Relaxed structures from a DFT study of a free-standing 0.67 nm thick (010) film of NiSi (Pnma); 4 atomic layers, with 3.5 H atoms/nm² adsorbed in an ordered layer on the top face

They can include metastable forms, forms that only their symmetry keeps from distorting, and reference structures, such as a clean host or a free molecule. Many lattices were held, and may come from another functional.

A film (1 H, 8 Ni and 8 Si atoms), relaxed in PBEsol:
17
Lattice="5.1166 0 0 0 5.5713 0 0 0 20" pbc="T T F"
Si 1.72 2.347 7.545
Si 4.238 0.328 7.577
Ni 2.511 4.47 7.62
Ni 5.085 3.803 7.659
Ni 0.074 1.686 9.094
Ni 2.631 1.018 9.188
Si 3.507 3.216 9.186
Si 0.991 5.058 9.199
Si 4.228 0.462 10.816
Si 1.602 2.262 10.834
Ni 5.09 3.803 10.836
Ni 2.571 4.449 10.924
Ni 2.647 0.999 12.335
Si 0.907 5.167 12.375
Ni 0.094 1.685 12.474
Si 3.493 3.072 12.465
H 4.59 2.724 13.677

A film (1 H, 8 Ni and 8 Si atoms), relaxed in PBEsol:
17
Lattice="5.1166 0 0 0 5.5713 0 0 0 20" pbc="T T F"
Si 4.281 0.356 7.535
Si 1.69 2.373 7.529
Ni 5.08 3.817 7.603
Ni 2.522 4.485 7.602
Ni 2.642 1.025 9.085
Ni 0.08 1.713 9.133
Si 3.531 3.235 9.153
Si 0.97 5.077 9.151
Si 4.192 0.46 10.778
Si 1.67 2.282 10.751
Ni 5.105 3.844 10.839
Ni 2.547 4.489 10.824
Ni 2.677 1.041 12.346
Ni 0.048 1.799 12.315
Si 0.926 5.296 12.355
Si 3.268 3.166 12.536
H 0.061 3.484 12.566

A film (1 H, 8 Ni and 8 Si atoms), relaxed in PBEsol:
17
Lattice="5.1166 0 0 0 5.5713 0 0 0 20" pbc="T T F"
Si 4.164 0.402 7.507
Si 1.63 2.387 7.552
Ni 4.983 3.822 7.58
Ni 2.452 4.498 7.572
Ni 2.559 1.036 9.13
Ni 5.106 1.712 9.128
Si 3.438 3.253 9.145
Si 0.891 5.095 9.092
Si 1.579 2.349 10.734
Si 4.161 0.385 10.76
Ni 5.028 3.842 10.764
Ni 2.427 4.515 10.826
Ni 2.59 1.058 12.217
Ni 0.032 1.707 12.203
Si 3.427 3.138 12.3
Si 0.862 5.156 12.465
H 0.651 4.515 13.819

A film (1 H, 8 Ni and 8 Si atoms), relaxed in r2SCAN:
17
Lattice="5.1166 0 0 0 5.5713 0 0 0 20" pbc="T T F"
Si 4.166 0.397 7.483
Si 1.633 2.396 7.538
Ni 4.985 3.825 7.575
Ni 2.455 4.495 7.575
Ni 2.55 1.042 9.121
Ni 5.102 1.702 9.113
Si 3.438 3.248 9.143
Si 0.881 5.097 9.091
Si 1.578 2.352 10.737
Si 4.165 0.379 10.763
Ni 5.029 3.846 10.78
Ni 2.433 4.506 10.836
Ni 2.587 1.058 12.216
Ni 0.029 1.701 12.204
Si 3.422 3.126 12.311
Si 0.86 5.161 12.481
H 0.664 4.538 13.826

A film (1 H, 8 Ni and 8 Si atoms), relaxed in PBEsol:
17
Lattice="5.1166 0 0 0 5.5713 0 0 0 20" pbc="T T F"
Si 4.232 0.402 7.489
Si 1.666 2.416 7.499
Ni 2.494 4.535 7.535
Ni 5.051 3.866 7.577
Ni 2.623 1.078 9.082
Ni 0.035 1.752 9.075
Si 3.479 3.292 9.106
Si 0.962 5.147 9.087
Si 1.623 2.348 10.706
Ni 5.083 3.859 10.699
Si 4.182 0.513 10.786
Ni 2.52 4.546 10.844
Si 0.858 5.16 12.335
Ni 2.564 1.131 12.356
Ni 0.123 1.755 12.375
Si 3.536 3.21 12.355
H 1.538 2.002 13.24

A film (1 H, 8 Ni and 8 Si atoms), relaxed in r2SCAN:
17
Lattice="5.1166 0 0 0 5.5713 0 0 0 20" pbc="T T F"
Si 4.236 0.394 7.474
Si 1.669 2.427 7.479
Ni 2.499 4.534 7.537
Ni 5.054 3.867 7.573
Ni 2.619 1.092 9.073
Ni 0.033 1.744 9.065
Si 3.478 3.283 9.1
Si 0.958 5.155 9.075
Si 1.628 2.356 10.708
Ni 5.09 3.869 10.7
Si 4.181 0.513 10.794
Ni 2.525 4.54 10.845
Si 0.855 5.17 12.338
Ni 2.555 1.146 12.367
Ni 0.125 1.754 12.378
Si 3.547 3.211 12.36
H 1.516 1.957 13.278
